Relaxed structures: Fm-3m Au(111) on P63/mmc TlInS2(0001)

7 cells of Au(111) on 4 of TlInS2(0001), with [12-3] along [11-20]; the film is strained by −0.1% and −0.1% in the plane and +0.2% along its normal. The learned potential PET-MAD placed the film on the substrate, for up to three pairs of terminations. DFT then relaxed up to 6 Å on each side of the interface, with the rest of the substrate held and the rest of the film rigid, and the same atoms of each slab alone.

The interface (35 Au, 12 In, 24 S and 12 Tl atoms), relaxed in r2SCAN+rVV10:
83
Lattice="-7.6843 0 0 3.8422 -6.6548 0 0 0 48" pbc="T T F"
Tl -1.889 -5.525 7.248
Tl -3.81 -2.198 7.248
S -3.827 -4.425 9.186
S -0.015 -4.443 9.224
S -5.748 -1.098 9.186
S -1.936 -1.115 9.224
In 0.019 -6.643 10.644
In -1.902 -3.315 10.644
In 1.902 -3.336 10.645
In -0.019 -0.008 10.645
S -1.944 -5.557 12.084
S 1.937 -5.534 12.089
S -3.865 -2.229 12.084
S 0.016 -2.207 12.089
Tl -3.842 -4.436 14.362
Tl 0 -4.436 14.362
Tl -5.763 -1.109 14.362
Tl -1.921 -1.109 14.362
S -1.921 -5.546 16.634
S 1.921 -5.546 16.634
S -3.842 -2.218 16.634
S 0 -2.218 16.634
In -1.921 -3.327 18.078
In 1.921 -3.327 18.078
In -3.842 0 18.078
In 0 0 18.078
S -3.842 -4.436 19.522
S 0 -4.436 19.522
S -5.763 -1.109 19.522
S -1.921 -1.109 19.522
Tl -1.921 -5.546 21.795
Tl 1.921 -5.546 21.795
Tl -3.842 -2.218 21.795
Tl 0 -2.218 21.795
S -3.832 -4.434 24.047
S -1.929 -1.118 24.048
S -0.01 -4.445 24.054
S -5.748 -1.103 24.061
In 0.026 -6.648 25.484
In -1.919 -3.328 25.466
In 1.907 -3.341 25.51
In -0.017 -0.012 25.505
S 1.943 -5.539 26.931
S -3.853 -2.222 26.95
S -0.003 -2.222 26.921
S -1.925 -5.562 26.953
Tl -3.802 -4.445 28.77
Tl -5.868 -1.169 28.769
Au -3.003 -6.438 31.212
Au -0.243 -5.527 31.173
Au 2.43 -4.576 31.229
Au -2.365 -3.592 31.186
Au 0.314 -2.665 31.17
Au -1.865 -0.765 31.161
Au -4.561 -1.723 31.25
Au 3.058 -6.178 33.6
Au -1.886 -5.225 33.589
Au 0.853 -4.262 33.6
Au -4.08 -3.324 33.599
Au -1.341 -2.367 33.593
Au -6.28 -1.421 33.605
Au -3.528 -0.463 33.599
Au 1.405 -5.879 35.955
Au -3.535 -4.929 35.955
Au -0.791 -3.978 35.955
Au -5.731 -3.027 35.955
Au -2.986 -2.077 35.955
Au -0.242 -1.126 35.955
Au -5.182 -0.175 35.955
Au -2.986 -6.515 38.33
Au -0.241 -5.565 38.33
Au 2.503 -4.614 38.33
Au -2.437 -3.663 38.33
Au 0.308 -2.713 38.33
Au -4.632 -1.762 38.33
Au -1.888 -0.811 38.33
Au 3.053 -6.194 40.764
Au -1.887 -5.244 40.764
Au 0.858 -4.293 40.764
Au -4.082 -3.342 40.764
Au -1.338 -2.391 40.764
Au -6.278 -1.441 40.764
Au -3.533 -0.49 40.764

The slab of P63/mmc TlInS2(0001) alone (12 In, 24 S and 12 Tl atoms), relaxed in r2SCAN+rVV10:
48
Lattice="-7.6843 0 0 3.8422 -6.6548 0 0 0 35.84" pbc="T T F"
Tl -1.889 -5.525 7.095
Tl -3.81 -2.198 7.095
S -3.827 -4.425 9.033
S -5.748 -1.098 9.033
S -0.015 -4.443 9.071
S -1.936 -1.115 9.071
In 0.019 -6.643 10.491
In -1.902 -3.315 10.491
In 1.902 -3.336 10.492
In -0.019 -0.008 10.492
S -1.944 -5.557 11.931
S 1.937 -5.534 11.936
S -3.865 -2.229 11.931
S 0.016 -2.207 11.936
Tl -3.842 -4.436 14.208
Tl 0 -4.436 14.208
Tl -5.763 -1.109 14.208
Tl -1.921 -1.109 14.208
S -1.921 -5.546 16.481
S 1.921 -5.546 16.481
S -3.842 -2.218 16.481
S 0 -2.218 16.481
In -1.921 -3.327 17.925
In 1.921 -3.327 17.925
In -3.842 0 17.925
In 0 0 17.925
S -3.842 -4.436 19.369
S 0 -4.436 19.369
S -5.763 -1.109 19.369
S -1.921 -1.109 19.369
Tl -1.921 -5.546 21.642
Tl 1.921 -5.546 21.642
Tl -3.842 -2.218 21.642
Tl 0 -2.218 21.642
S -3.824 -4.422 23.915
S -0.018 -4.443 23.911
S -5.745 -1.095 23.915
S -1.939 -1.115 23.911
In 0.013 -6.643 25.347
In -1.908 -3.316 25.347
In 1.903 -3.333 25.36
In -0.018 -0.006 25.36
S -1.94 -5.552 26.823
S 1.929 -5.536 26.779
S -3.861 -2.224 26.823
S 0.008 -2.209 26.779
Tl -3.888 -4.459 28.707
Tl -5.81 -1.131 28.707

The strained slab of Fm-3m Au(111) alone (35 Au atoms), relaxed in r2SCAN+rVV10:
35
Lattice="-7.6843 0 0 3.8422 -6.6548 0 0 0 23.04" pbc="T T F"
Au -2.957 -6.463 6.778
Au -0.212 -5.513 6.778
Au 2.532 -4.562 6.778
Au -2.408 -3.611 6.778
Au 0.337 -2.661 6.778
Au -4.603 -1.71 6.778
Au -1.859 -0.759 6.778
Au 3.071 -6.153 9.172
Au -1.869 -5.202 9.172
Au 0.875 -4.252 9.172
Au -4.064 -3.301 9.172
Au -1.32 -2.35 9.172
Au -6.26 -1.4 9.172
Au -3.516 -0.449 9.172
Au 1.417 -5.852 11.525
Au -3.522 -4.902 11.525
Au -0.778 -3.951 11.525
Au -5.718 -3.001 11.525
Au -2.974 -2.05 11.525
Au -0.229 -1.099 11.525
Au -5.169 -0.148 11.525
Au -2.973 -6.488 13.901
Au -0.229 -5.538 13.901
Au 2.516 -4.587 13.901
Au -2.424 -3.636 13.901
Au 0.32 -2.686 13.901
Au -4.62 -1.735 13.901
Au -1.875 -0.784 13.901
Au 3.066 -6.167 16.334
Au -1.874 -5.217 16.334
Au 0.871 -4.266 16.334
Au -4.069 -3.315 16.334
Au -1.325 -2.365 16.334
Au -6.265 -1.414 16.334
Au -3.52 -0.463 16.334
